Relaxed point defects in TaSb17Li6O48 (C2)

Each is one defect in a periodic cell, named by the atoms that it adds and removes. Nearby atoms may have rearranged, and its site needn't be the most stable one. Unless it was free, the lattice is the bulk crystal's, which may come from another functional.

Li in place of one Sb atom (Li7O48Sb16Ta, charge -3, atomic moments summing to 0.8 μB), loosely relaxed in r2SCAN:
72
Lattice="0.3258 0 -9.308 -9.3143 0 -0.0091 -4.6572 9.2846 -0.0045" pbc="T T T"
Li -8.985 4.652 -9.306
Sb -4.333 4.724 -9.311
O -9.971 3.038 -8.376
O -5.222 3.081 -8.443
O -5.306 6.197 -8.441
O -9.937 6.274 -8.409
O -5.263 9.246 -8.429
O -9.942 9.263 -8.433
O -2.987 1.48 -7.876
O -7.613 1.603 -7.88
O -7.623 4.512 -7.905
O -3.013 4.708 -7.86
O -12.34 7.693 -7.856
O -7.648 7.793 -7.864
Li -6.814 6.124 -7.065
Sb -11.337 6.209 -7.055
Li -6.759 0.021 -7.013
Sb -6.746 3.099 -7.007
Li -2.068 3.112 -7.01
Sb -6.706 9.262 -7.024
O -5.852 1.612 -6.062
O -5.84 4.588 -6.055
O -1.223 1.478 -6.048
O -10.553 4.711 -6.034
O -10.556 7.702 -6.018
O -5.878 7.779 -6.04
O -3.549 3.091 -5.569
O -8.243 6.188 -5.603
O -12.886 9.283 -5.591
O -3.586 0.005 -5.544
O -8.248 3.087 -5.525
O -3.575 6.195 -5.544
Sb -9.15 1.468 -4.664
Sb -4.494 1.624 -4.659
Sb -4.49 4.577 -4.658
Sb -9.151 4.717 -4.663
Sb -9.15 7.673 -4.663
Sb -4.493 7.792 -4.658
O -5.401 0.004 -3.773
O -10.054 3.087 -3.797
O -5.408 6.195 -3.77
O -0.758 0 -3.731
O -5.435 3.093 -3.748
O -10.06 6.188 -3.721
O -7.759 1.476 -3.276
O -3.137 1.609 -3.256
O -3.141 4.586 -3.259
O -7.749 4.711 -3.291
O -7.743 7.701 -3.31
O -12.425 7.779 -3.282
Li -2.229 0.02 -2.305
Li -6.919 3.111 -2.31
Sb -2.242 3.093 -2.31
Li -11.488 6.127 -2.261
Sb -6.963 6.208 -2.271
Sb -11.594 9.263 -2.302
O -5.977 4.706 -1.455
O -5.959 7.693 -1.472
O -10.655 7.793 -1.459
O -5.993 1.48 -1.446
O -1.384 1.599 -1.429
O -10.668 4.508 -1.416
O -8.33 3.018 -0.966
O -3.763 3.083 -0.874
O -3.684 6.194 -0.875
O -8.36 6.278 -0.916
O -13.04 9.248 -0.898
O -8.358 9.261 -0.895
Sb -4.654 1.438 -0.005
Ta -9.313 1.85 -0.009
Sb -9.313 7.728 -0.008
Sb -4.655 7.699 -0.005

Ta in place of one O atom (Li6O47Sb17Ta2, charge +1), loosely relaxed in r2SCAN:
72
Lattice="0.3258 0 -9.308 -9.3143 0 -0.0091 -4.6572 9.2846 -0.0045" pbc="T T T"
Sb -4.407 4.702 -9.264
Sb -4.382 7.647 -9.248
O -5.216 2.931 -8.534
O -9.882 6.243 -8.537
O -9.837 9.18 -8.499
O -0.649 0.212 -8.41
O -9.749 3.119 -8.383
O -7.545 1.384 -7.991
O -7.591 5.06 -8.02
O -3.008 1.513 -7.875
O -2.9 4.66 -7.894
O -7.526 7.736 -7.942
O -12.268 7.664 -7.797
Ta -6.167 6.17 -7.501
Sb -2.044 0.108 -7.003
Li -1.997 3.119 -7.016
Sb -11.402 6.157 -7.016
Li -8.798 6.55 -7.047
Li -11.281 9.152 -7.029
Sb -6.68 2.799 -6.946
O -10.324 4.741 -6.193
O -5.489 5.026 -6.229
O -10.247 7.573 -6.202
O -5.73 7.765 -6.228
O -5.682 1.317 -6.114
O -1.234 1.525 -5.994
O -3.504 3.124 -5.589
O -8.198 0.041 -5.536
O -8.043 6.168 -5.465
O -8.114 9.222 -5.511
O -8.321 3.012 -5.406
O -3.393 6.222 -5.443
Sb -4.428 1.6 -4.696
Sb -4.408 7.815 -4.662
Sb -9.215 1.471 -4.575
Sb -4.385 4.586 -4.639
Sb -9.131 4.667 -4.63
Sb -9.123 7.658 -4.583
O -5.508 3.124 -3.972
O -5.364 6.208 -3.86
O -10.102 6.155 -3.794
O -5.489 9.199 -3.796
O -10.052 9.271 -3.802
O -10.151 3.116 -3.749
O -12.418 7.763 -3.255
O -3.167 1.612 -3.229
O -3.15 4.603 -3.176
O -7.788 4.669 -3.227
O -7.786 7.681 -3.204
O -7.878 1.464 -3.141
Li -6.857 3.082 -2.364
Sb -6.831 6.163 -2.408
Sb -2.27 3.095 -2.303
Li -11.604 6.175 -2.3
Sb -11.579 9.256 -2.34
Li -6.84 9.276 -2.339
O -5.927 4.669 -1.569
O -10.612 7.753 -1.566
O -5.975 1.436 -1.48
O -1.274 1.684 -1.452
O -6.028 7.632 -1.458
O -10.671 4.601 -1.446
O -8.366 6.201 -0.987
O -3.585 0.013 -0.937
O -3.709 3.102 -0.876
O -13.06 9.171 -0.891
O -8.258 3.159 -0.829
O -3.713 6.18 -0.824
Sb -9.261 7.81 -0.216
Sb -4.614 1.45 -0.056
Sb -9.32 4.611 -0.091
Ta -9.201 1.626 -0.049

Ta in place of one O atom (Li6O47Sb17Ta2, charge +3), loosely relaxed in r2SCAN:
72
Lattice="0.3258 0 -9.308 -9.3143 0 -0.0091 -4.6572 9.2846 -0.0045" pbc="T T T"
Sb -4.561 1.574 -9.277
Sb -9.028 4.57 -9.242
Sb -4.266 7.715 -9.102
O -9.621 2.822 -8.538
O -9.927 9.262 -8.378
O -2.893 1.45 -8.26
O -5.23 3.18 -8.347
O -5.196 6.143 -8.279
O -9.884 6.159 -8.339
O -7.527 7.912 -8.262
O -7.383 1.643 -8.034
O -2.844 4.675 -7.994
O -7.615 4.558 -7.896
O -12.11 7.65 -7.859
Li -2.063 3.09 -7.015
Li -6.735 6.144 -6.967
Sb -6.716 3.134 -6.886
Sb -11.405 6.119 -6.897
Li -11.373 9.249 -6.897
Sb -1.872 0.01 -6.668
O -5.894 1.586 -6.015
O -10.529 4.609 -6.043
O -10.596 7.674 -5.979
O -5.95 4.617 -5.921
O -1.374 1.65 -5.77
O -5.985 7.64 -5.843
O -8.446 0.018 -5.729
O -8.305 6.181 -5.669
O -8.283 3.064 -5.556
O -3.629 3.129 -5.625
O -8.245 9.282 -5.582
O -3.629 6.137 -5.541
Sb -4.459 1.635 -4.683
Sb -9.14 4.702 -4.657
Sb -9.186 7.614 -4.669
Sb -9.15 1.494 -4.597
Sb -4.52 4.564 -4.585
Sb -4.467 7.76 -4.629
O -5.319 0.027 -3.738
O -5.353 3.043 -3.659
O -10.056 6.131 -3.696
O -9.98 3.094 -3.612
O -5.336 6.203 -3.639
O -5.31 9.249 -3.649
O -7.673 4.705 -3.368
O -12.27 7.758 -3.448
O -7.72 1.501 -3.291
O -3.038 1.596 -3.284
O -7.798 7.652 -3.315
O -3.089 4.587 -3.249
Li -6.956 9.22 -2.882
Li -6.813 3.175 -2.468
Li -11.594 6.168 -2.359
Sb -11.542 9.234 -2.447
Sb -2.291 3.095 -2.31
Sb -6.972 6.183 -2.319
O -10.703 7.763 -1.48
O -6.047 4.763 -1.372
O -10.799 4.508 -1.259
O -6.317 7.776 -1.308
O -1.366 1.45 -1.219
O -6.352 1.514 -1.25
O -8.296 3.34 -1.135
O -13.009 9.215 -1.08
O -3.886 0.072 -1.05
O -3.884 3.099 -0.968
O -8.536 6.146 -0.933
O -3.808 6.327 -0.934
Ta -8.68 1.742 -0.322
Ta -2.18 0.059 -0.077
Sb -4.623 4.777 -0.015
Sb -9.489 7.729 -0.012

Ta in place of one O atom (Li6O47Sb17Ta2, charge +5), loosely relaxed in r2SCAN:
72
Lattice="0.3258 0 -9.308 -9.3143 0 -0.0091 -4.6572 9.2846 -0.0045" pbc="T T T"
Sb -8.926 7.816 -9.294
Sb -4.352 7.63 -9.219
O -0.546 0.019 -8.543
O -5.157 0.065 -8.372
O -5.166 3.095 -8.427
O -5.2 6.054 -8.351
O -9.93 6.283 -8.45
O -2.697 1.653 -7.974
O -8.274 1.969 -7.889
O -2.69 4.564 -7.93
O -7.573 7.761 -7.889
O -12.35 7.734 -7.78
O -8.05 4.408 -7.642
Ta -9.898 3.132 -7.182
Li -3.643 3.112 -7.184
Sb -6.653 9.262 -7.107
Sb -6.699 3.119 -6.988
Sb -11.402 6.253 -7.014
Li -6.69 6.235 -6.906
Li -11.297 9.218 -6.896
O -5.825 1.606 -6.199
O -5.712 7.852 -6.163
O -1.068 1.555 -6.125
O -5.822 4.595 -6.125
O -10.348 4.65 -6.1
O -10.438 7.655 -6.092
O -3.515 0.04 -5.582
O -8.386 3.064 -5.581
O -3.538 6.14 -5.544
O -8.121 6.153 -5.501
O -8.108 0.116 -5.421
O -3.496 3.118 -5.447
Sb -4.479 1.601 -4.665
Sb -9.07 7.671 -4.689
Sb -4.432 7.805 -4.686
Sb -4.565 4.584 -4.611
Sb -9.065 4.77 -4.481
Sb -9.142 1.434 -4.444
O -5.401 0.007 -3.851
O -5.529 3.032 -3.835
O -10.078 3.1 -3.789
O -10.119 6.217 -3.8
O -5.433 6.229 -3.838
O -5.517 9.233 -3.793
O -12.416 7.764 -3.266
O -3.14 1.576 -3.217
O -7.714 4.649 -3.152
O -3.255 4.633 -3.193
O -7.81 7.667 -3.192
O -8.019 1.429 -2.826
Sb -2.319 3.132 -2.428
Li -11.58 6.207 -2.37
Li -6.932 9.222 -2.352
Li -6.742 3.108 -2.3
Sb -6.852 6.21 -2.299
Sb -11.436 9.166 -2.35
O -10.662 4.611 -1.638
O -5.889 4.706 -1.495
O -10.503 7.736 -1.478
O -6.007 1.448 -1.405
O -1.299 1.79 -1.358
O -5.972 7.666 -1.383
O -3.697 3.092 -0.904
O -8.234 3.211 -0.886
O -8.246 9.276 -0.883
O -8.344 6.143 -0.811
O -3.583 6.238 -0.805
O -12.86 9.091 -0.85
Ta -8.986 1.537 -0.53
Sb -4.565 1.455 -0.084
Sb -9.448 4.619 -0.141
Sb -4.559 4.732 -0.098

Ta in place of one O atom (Li6O47Sb17Ta2, charge +7), loosely relaxed in r2SCAN:
72
Lattice="0.3258 0 -9.308 -9.3143 0 -0.0091 -4.6572 9.2846 -0.0045" pbc="T T T"
Sb -4.312 4.65 -9.266
Sb -4.412 1.516 -9.216
Sb -9.015 4.644 -9.207
Sb -9.02 7.776 -9.247
O -9.721 2.927 -8.462
O -5.152 6.211 -8.358
O -5.197 3.107 -8.308
O -9.857 6.227 -8.305
O -9.735 9.27 -8.218
O -7.402 7.823 -8.082
O -2.803 1.506 -8.039
O -7.457 1.645 -7.939
O -7.609 4.607 -7.856
O -2.866 4.678 -7.937
O -12.187 7.725 -7.875
Li -6.718 0.011 -6.886
Sb -2.299 0.017 -6.932
Sb -6.74 3.147 -6.875
Li -2.054 3.079 -6.924
Sb -11.425 6.151 -6.909
Li -6.705 6.215 -6.915
O -10.553 4.677 -5.992
O -5.999 1.611 -5.92
O -5.929 4.619 -5.93
O -10.701 7.673 -5.916
O -6.016 7.915 -5.864
O -1.391 1.374 -5.821
O -3.667 6.157 -5.55
O -8.291 0.019 -5.514
O -3.615 3.049 -5.518
O -8.322 3.09 -5.546
O -8.281 6.276 -5.531
O -8.405 9.273 -5.532
Sb -9.125 1.525 -4.614
Sb -4.596 1.639 -4.608
Sb -4.52 4.552 -4.59
Sb -9.161 4.734 -4.638
Sb -9.304 7.638 -4.596
Sb -4.434 7.749 -4.644
Li -6.863 9.168 -4.53
O -10.054 3.088 -3.693
O -5.394 6.213 -3.686
O -5.382 0.01 -3.644
O -5.326 3.071 -3.536
O -9.99 6.17 -3.546
O -5.388 9.253 -3.499
O -7.704 4.644 -3.336
O -3.066 4.634 -3.282
O -3.019 1.446 -3.223
O -12.421 7.76 -3.223
O -7.694 7.823 -3.201
O -7.863 1.481 -3.103
Li -6.829 3.098 -2.348
Sb -2.269 3.202 -2.311
Sb -6.937 6.065 -2.315
Li -11.501 6.178 -2.303
Sb -11.568 9.248 -2.321
Ta -2.107 0.012 -2.013
O -1.356 1.631 -1.344
O -10.713 4.575 -1.282
O -6.035 4.683 -1.336
O -6.073 7.656 -1.276
O -10.778 7.819 -1.26
O -6.274 1.428 -1.153
O -3.76 0.034 -0.974
O -8.279 3.333 -1.004
O -3.688 6.038 -1.022
O -3.81 3.029 -0.917
O -8.446 6.224 -0.896
O -13.317 9.204 -0.849
Ta -8.859 1.829 -0.146
Sb -4.383 7.478 -0.028

Ta in place of one O atom (Li6O47Sb17Ta2, charge +2, atomic moments summing to 0.8 μB), loosely relaxed in r2SCAN:
72
Lattice="0.3258 0 -9.308 -9.3143 0 -0.0091 -4.6572 9.2846 -0.0045" pbc="T T T"
Sb -4.348 4.686 -9.298
Sb -4.359 7.659 -9.276
O -5.2 2.979 -8.539
O -9.91 6.242 -8.545
O -9.851 9.194 -8.497
O -0.63 0.111 -8.436
O -9.76 3.108 -8.396
O -7.561 1.381 -7.986
O -7.601 5.044 -8.018
O -2.991 1.518 -7.89
O -2.932 4.67 -7.879
O -7.547 7.731 -7.925
O -12.329 7.656 -7.795
Ta -6.246 6.175 -7.398
Li -8.85 6.538 -7.054
Sb -2.04 0.108 -7.015
Li -1.995 3.118 -7.011
Sb -11.418 6.163 -6.997
Li -11.298 9.156 -7.028
Sb -6.688 2.793 -6.942
O -10.312 4.75 -6.21
O -5.502 4.995 -6.214
O -10.265 7.578 -6.208
O -5.738 7.759 -6.216
O -5.678 1.321 -6.116
O -1.209 1.518 -6.022
O -3.498 3.129 -5.581
O -8.196 0.024 -5.537
O -8.017 6.178 -5.504
O -8.109 9.225 -5.52
O -8.309 3.011 -5.418
O -3.41 6.216 -5.439
Sb -4.424 1.604 -4.697
Sb -9.205 1.462 -4.584
Sb -4.384 4.58 -4.617
Sb -9.116 4.666 -4.642
Sb -9.106 7.669 -4.597
Sb -4.408 7.815 -4.639
O -5.502 3.12 -3.953
O -10.138 3.115 -3.765
O -10.074 6.161 -3.814
O -5.364 6.206 -3.835
O -5.489 9.203 -3.79
O -10.04 9.271 -3.81
O -3.159 1.607 -3.232
O -3.144 4.606 -3.164
O -7.767 4.673 -3.24
O -7.771 7.684 -3.208
O -12.412 7.761 -3.246
O -7.869 1.467 -3.149
Li -6.852 3.083 -2.365
Sb -6.847 6.17 -2.395
Sb -11.564 9.263 -2.354
Sb -2.253 3.088 -2.321
Li -11.577 6.179 -2.319
Li -6.846 9.283 -2.333
O -10.609 7.758 -1.573
O -5.974 1.446 -1.477
O -1.269 1.677 -1.452
O -10.668 4.598 -1.456
O -5.957 4.693 -1.503
O -6.038 7.636 -1.412
O -8.376 6.202 -0.979
O -3.59 0.014 -0.925
O -3.692 3.103 -0.889
O -13.046 9.176 -0.899
O -8.258 3.163 -0.831
O -3.698 6.188 -0.836
Sb -9.276 7.815 -0.211
Sb -4.617 1.458 -0.055
Ta -9.19 1.639 -0.065
Sb -9.334 4.615 -0.091

Ta in place of one O atom (Li6O47Sb17Ta2, charge +4, atomic moments summing to 0.8 μB), loosely relaxed in r2SCAN:
72
Lattice="0.3258 0 -9.308 -9.3143 0 -0.0091 -4.6572 9.2846 -0.0045" pbc="T T T"
Sb -9.143 7.736 -9.297
Sb -4.541 1.571 -9.239
Sb -9.012 4.591 -9.244
Sb -4.271 7.676 -8.976
O -9.593 2.83 -8.559
O -5.193 3.177 -8.317
O -9.845 6.176 -8.31
O -7.426 7.97 -8.256
O -9.841 9.26 -8.295
O -2.779 1.349 -8.224
O -5.197 6.083 -8.243
O -7.342 1.646 -8.011
O -2.81 4.674 -8.007
O -7.615 4.565 -7.877
O -12.067 7.661 -7.838
Li -2.074 3.092 -6.981
Sb -6.707 3.143 -6.875
Sb -11.386 6.104 -6.891
Li -6.732 6.128 -6.942
Li -11.349 9.262 -6.861
Sb -2.108 0.002 -6.765
O -5.901 1.594 -5.988
O -10.521 4.597 -6.047
O -5.9 7.722 -6.036
O -1.31 1.559 -5.947
O -5.955 4.62 -5.908
O -10.624 7.662 -5.944
O -8.301 0.02 -5.672
O -8.281 3.057 -5.561
O -3.627 3.108 -5.584
O -3.628 6.134 -5.555
O -8.317 6.211 -5.628
O -8.289 9.272 -5.51
Sb -9.147 1.474 -4.652
Sb -9.141 4.69 -4.665
Sb -4.453 7.777 -4.691
Sb -4.522 1.65 -4.624
Sb -4.522 4.572 -4.585
Sb -9.268 7.591 -4.601
O -5.369 0.024 -3.69
O -10.025 3.075 -3.687
O -10.094 6.08 -3.669
O -5.38 6.231 -3.709
O -5.351 9.241 -3.733
O -5.387 3.078 -3.631
O -7.692 4.673 -3.368
O -12.329 7.739 -3.398
O -3.077 1.615 -3.266
O -7.856 7.623 -3.279
O -7.798 1.497 -3.229
O -3.129 4.618 -3.216
Li -7.03 9.216 -3.169
Li -6.838 3.157 -2.461
Sb -6.966 6.148 -2.361
Sb -11.615 9.221 -2.402
Sb -2.278 3.126 -2.341
Li -11.617 6.179 -2.313
O -6.017 4.768 -1.393
O -10.733 7.782 -1.416
O -6.301 7.797 -1.4
O -1.335 1.522 -1.305
O -10.778 4.527 -1.27
O -6.363 1.48 -1.195
O -8.251 3.385 -1.119
O -3.885 0.074 -1.047
O -13.092 9.233 -1.007
O -3.842 3.066 -0.927
O -8.492 6.185 -0.903
O -3.828 6.351 -0.895
Ta -2.083 0.049 -0.357
Ta -8.63 1.786 -0.293
Sb -4.6 4.765 -0.023

Ta in place of one O atom (Li6O47Sb17Ta2, charge +6, atomic moments summing to 0.8 μB), loosely relaxed in r2SCAN:
72
Lattice="0.3258 0 -9.308 -9.3143 0 -0.0091 -4.6572 9.2846 -0.0045" pbc="T T T"
Sb -4.272 7.604 -9.25
O -5.198 3.079 -8.591
O -5.213 0.043 -8.454
O -9.903 6.174 -8.481
O -0.509 0.056 -8.436
O -9.8 2.926 -8.376
O -5.178 6.084 -8.395
O -7.608 7.719 -7.864
O -2.911 1.624 -7.792
O -2.872 4.513 -7.817
O -7.722 4.645 -7.793
O -12.283 7.744 -7.803
Sb -6.815 3.107 -6.952
Li -4.317 3.086 -7.003
Li -6.613 6.147 -6.963
Sb -11.338 6.275 -7.016
Sb -6.674 9.157 -7.026
Ta -1.728 3.067 -6.895
Li -11.126 9.237 -6.871
O -5.559 1.663 -6.248
O -5.606 4.463 -6.221
O -5.665 7.77 -6.166
O -1.112 1.448 -6.059
O -10.365 4.698 -6.137
O -10.347 7.656 -6.121
O -8.067 0.121 -5.5
O -8.244 3.067 -5.452
O -3.281 3.103 -5.501
O -8.052 6.116 -5.486
O -3.468 6.162 -5.547
O -8.109 9.257 -5.538
Sb -9.041 7.621 -4.664
Sb -4.377 7.826 -4.695
Sb -4.427 1.55 -4.625
Sb -4.466 4.625 -4.614
Sb -9.053 1.45 -4.469
Sb -9.002 4.723 -4.508
O -5.386 3.075 -3.863
O -5.381 6.224 -3.859
O -10.035 9.25 -3.871
O -10.091 3.103 -3.845
O -10.081 6.162 -3.809
O -5.439 9.243 -3.81
O -12.389 7.768 -3.251
O -3.096 1.594 -3.232
O -3.128 4.655 -3.21
O -7.769 7.675 -3.184
O -7.731 4.65 -3.084
O -7.899 1.472 -2.928
Sb -2.258 3.147 -2.406
Sb -11.441 9.204 -2.353
Li -6.894 9.235 -2.382
Li -6.73 3.086 -2.32
Li -11.469 6.196 -2.31
Sb -6.803 6.222 -2.323
O -5.86 1.452 -1.565
O -1.273 1.638 -1.57
O -5.85 4.703 -1.55
O -10.495 7.756 -1.489
O -10.545 4.494 -1.426
O -5.886 7.683 -1.407
O -3.59 3.074 -0.879
O -3.5 0.015 -0.787
O -8.282 6.191 -0.839
O -3.507 6.167 -0.763
O -12.89 9.179 -0.81
O -8.223 3.016 -0.672
Ta -9.263 1.482 -0.374
Sb -4.598 1.466 -0.113
Sb -4.585 4.69 -0.111
Sb -9.209 4.62 -0.039
Sb -9.235 7.818 -0.014

Ta in place of one Li atom (Li5O48Sb17Ta2, charge +4), loosely relaxed in r2SCAN:
72
Lattice="0.3258 0 -9.308 -9.3143 0 -0.0091 -4.6572 9.2846 -0.0045" pbc="T T T"
Sb -4.365 7.631 -9.3
O -5.259 0.03 -8.386
O -9.976 3.083 -8.369
O -5.218 3.094 -8.422
O -5.253 6.139 -8.362
O -9.931 6.197 -8.423
O -5.269 9.27 -8.416
O -2.951 1.531 -7.866
O -7.675 1.69 -7.912
O -7.668 4.57 -7.894
O -2.939 4.655 -7.874
O -12.304 7.732 -7.912
O -7.653 7.735 -7.905
Li -6.745 0.054 -6.986
Sb -6.735 3.104 -6.971
Ta -2.05 3.088 -7.014
Li -6.749 6.144 -6.986
Sb -11.403 6.318 -6.987
Sb -6.718 9.147 -7.009
O -1.229 1.531 -6.089
O -5.811 1.618 -6.088
O -5.821 4.583 -6.085
O -10.537 4.657 -6.109
O -10.498 7.732 -6.071
O -5.855 7.734 -6.046
O -8.248 0.035 -5.609
O -3.492 3.103 -5.622
O -8.234 6.147 -5.605
O -3.565 6.187 -5.557
O -8.205 9.282 -5.569
O -8.27 3.093 -5.548
Sb -9.126 7.642 -4.67
Sb -4.486 7.829 -4.651
Sb -9.094 1.476 -4.598
Sb -4.508 1.569 -4.641
Sb -4.524 4.618 -4.625
Sb -9.095 4.712 -4.598
O -0.792 0.03 -3.761
O -10.071 3.095 -3.812
O -5.391 3.089 -3.784
O -10.113 6.164 -3.795
O -5.394 6.213 -3.773
O -10.043 9.259 -3.795
O -3.106 1.613 -3.291
O -3.107 4.588 -3.284
O -7.783 7.684 -3.256
O -12.426 7.771 -3.283
O -7.76 1.488 -3.207
O -7.755 4.682 -3.219
Li -6.871 3.091 -2.364
Sb -11.538 9.233 -2.363
Li -2.25 0.011 -2.328
Sb -2.263 3.103 -2.34
Li -11.559 6.182 -2.336
Sb -6.906 6.209 -2.332
O -6.07 1.486 -1.44
O -1.357 1.689 -1.366
O -10.688 4.574 -1.389
O -6.058 4.682 -1.445
O -6.03 7.684 -1.407
O -10.652 7.773 -1.437
O -3.682 0.04 -0.87
O -8.41 3.1 -0.883
O -3.742 3.092 -0.856
O -8.409 6.212 -0.881
O -3.704 6.156 -0.871
O -13.05 9.212 -0.913
Sb -4.721 1.48 -0.062
Ta -9.183 1.556 -0.139
Sb -4.72 4.704 -0.064
Sb -9.299 4.627 -0.028
Sb -9.321 7.833 -0.018

Ta in place of one Li atom (Li5O48Sb17Ta2, charge +3, atomic moments summing to 0.8 μB), loosely relaxed in r2SCAN:
72
Lattice="0.3258 0 -9.308 -9.3143 0 -0.0091 -4.6572 9.2846 -0.0045" pbc="T T T"
Sb -4.364 7.632 -9.3
O -5.257 0.027 -8.388
O -9.964 3.085 -8.38
O -5.229 3.094 -8.426
O -5.254 6.138 -8.365
O -9.917 6.209 -8.44
O -5.261 9.272 -8.436
O -2.952 1.523 -7.87
O -7.673 1.687 -7.915
O -7.664 4.568 -7.896
O -2.948 4.648 -7.881
O -7.647 7.722 -7.917
O -12.313 7.761 -7.919
Li -6.744 0.062 -6.982
Sb -6.736 3.103 -6.97
Ta -2.047 3.095 -7.018
Li -6.75 6.137 -6.985
Sb -11.404 6.338 -6.988
Sb -6.715 9.141 -7.011
O -1.225 1.523 -6.088
O -5.813 1.619 -6.088
O -10.531 4.65 -6.101
O -5.826 4.581 -6.079
O -10.496 7.759 -6.058
O -5.85 7.719 -6.046
O -8.248 0.034 -5.602
O -3.5 3.1 -5.613
O -8.236 6.149 -5.602
O -8.212 9.275 -5.556
O -8.257 3.09 -5.543
O -3.576 6.19 -5.535
Sb -9.13 7.645 -4.666
Sb -9.11 1.478 -4.612
Sb -4.501 1.572 -4.646
Sb -4.521 4.614 -4.627
Sb -9.107 4.708 -4.613
Sb -4.49 7.825 -4.649
O -0.794 0.027 -3.759
O -10.067 3.095 -3.8
O -5.393 3.085 -3.78
O -10.112 6.163 -3.79
O -5.404 6.207 -3.759
O -10.047 9.271 -3.778
O -3.105 1.612 -3.287
O -3.112 4.587 -3.277
O -7.786 7.679 -3.252
O -12.428 7.777 -3.28
O -7.773 1.492 -3.21
O -7.758 4.678 -3.23
Li -6.869 3.091 -2.368
Sb -11.538 9.243 -2.362
Li -2.252 0.006 -2.331
Sb -2.263 3.102 -2.339
Li -11.559 6.184 -2.336
Sb -6.905 6.201 -2.333
O -6.071 1.491 -1.425
O -1.355 1.684 -1.368
O -10.688 4.573 -1.393
O -6.049 4.677 -1.44
O -6.029 7.681 -1.406
O -10.649 7.78 -1.441
O -3.684 0.041 -0.879
O -8.409 3.102 -0.886
O -3.748 3.089 -0.868
O -8.4 6.204 -0.9
O -3.703 6.158 -0.873
O -13.047 9.219 -0.926
Ta -9.185 1.556 -0.138
Sb -4.707 4.702 -0.051
Sb -4.709 1.478 -0.047
Sb -9.303 4.627 -0.025
Sb -9.314 7.833 -0.022

Sb in place of one O atom (Li6O47Sb18Ta, charge +1), loosely relaxed in r2SCAN:
72
Lattice="0.3258 0 -9.308 -9.3143 0 -0.0091 -4.6572 9.2846 -0.0045" pbc="T T T"
Sb -4.333 1.45 -9.284
O -9.892 3.128 -8.468
O -9.854 6.182 -8.515
O -0.701 0.297 -8.381
O -5.279 3.011 -8.441
O -9.885 9.205 -8.432
O -7.619 1.601 -7.884
O -7.58 7.695 -7.86
O -3.064 1.552 -7.802
O -7.653 4.636 -7.833
O -2.948 4.694 -7.817
O -12.182 7.691 -7.845
Sb -6.055 6.212 -7.503
Sb -2.066 0.134 -6.964
Sb -6.7 2.993 -6.968
Li -1.994 3.139 -6.963
Sb -11.388 6.196 -6.991
Li -8.75 6.169 -7.01
Li -11.321 9.238 -6.981
O -10.257 4.779 -6.194
O -10.262 7.602 -6.166
O -5.749 7.784 -6.159
O -5.764 1.554 -6.076
O -5.795 4.557 -6.079
O -1.161 1.563 -6.018
O -12.801 9.275 -5.56
O -8.152 3.085 -5.515
O -3.474 3.114 -5.517
O -3.539 6.175 -5.531
O -8.16 9.27 -5.495
O -8.01 6.201 -5.397
Sb -9.102 1.473 -4.655
Sb -4.443 1.613 -4.648
Sb -4.429 4.547 -4.6
Sb -9.091 4.703 -4.598
Sb -9.124 7.677 -4.579
Sb -4.409 7.813 -4.614
O -5.392 6.179 -3.862
O -5.415 0.011 -3.801
O -10.051 3.104 -3.812
O -5.429 3.086 -3.769
O -10.107 6.171 -3.789
O -5.442 9.268 -3.821
O -7.795 1.49 -3.211
O -3.122 1.584 -3.223
O -3.126 4.603 -3.178
O -7.775 4.673 -3.177
O -12.401 7.767 -3.226
O -7.84 7.707 -3.149
Sb -2.213 3.076 -2.36
Li -11.509 6.181 -2.353
Sb -6.838 6.202 -2.387
Sb -6.884 0.003 -2.331
Li -2.189 0.003 -2.337
Li -6.866 3.087 -2.305
O -5.894 7.685 -1.629
O -1.239 1.661 -1.492
O -10.618 4.589 -1.499
O -5.96 4.737 -1.456
O -10.59 7.776 -1.524
O -5.956 1.465 -1.439
O -8.275 3.109 -0.856
O -3.673 3.056 -0.866
O -8.274 6.189 -0.854
O -3.601 6.161 -0.87
O -12.99 9.274 -0.882
O -3.593 0.017 -0.836
Sb -9.29 4.567 -0.107
Sb -4.558 4.651 -0.052
Sb -4.608 7.686 -0.054
Sb -9.281 7.805 -0.121
Ta -9.293 1.628 -0.013
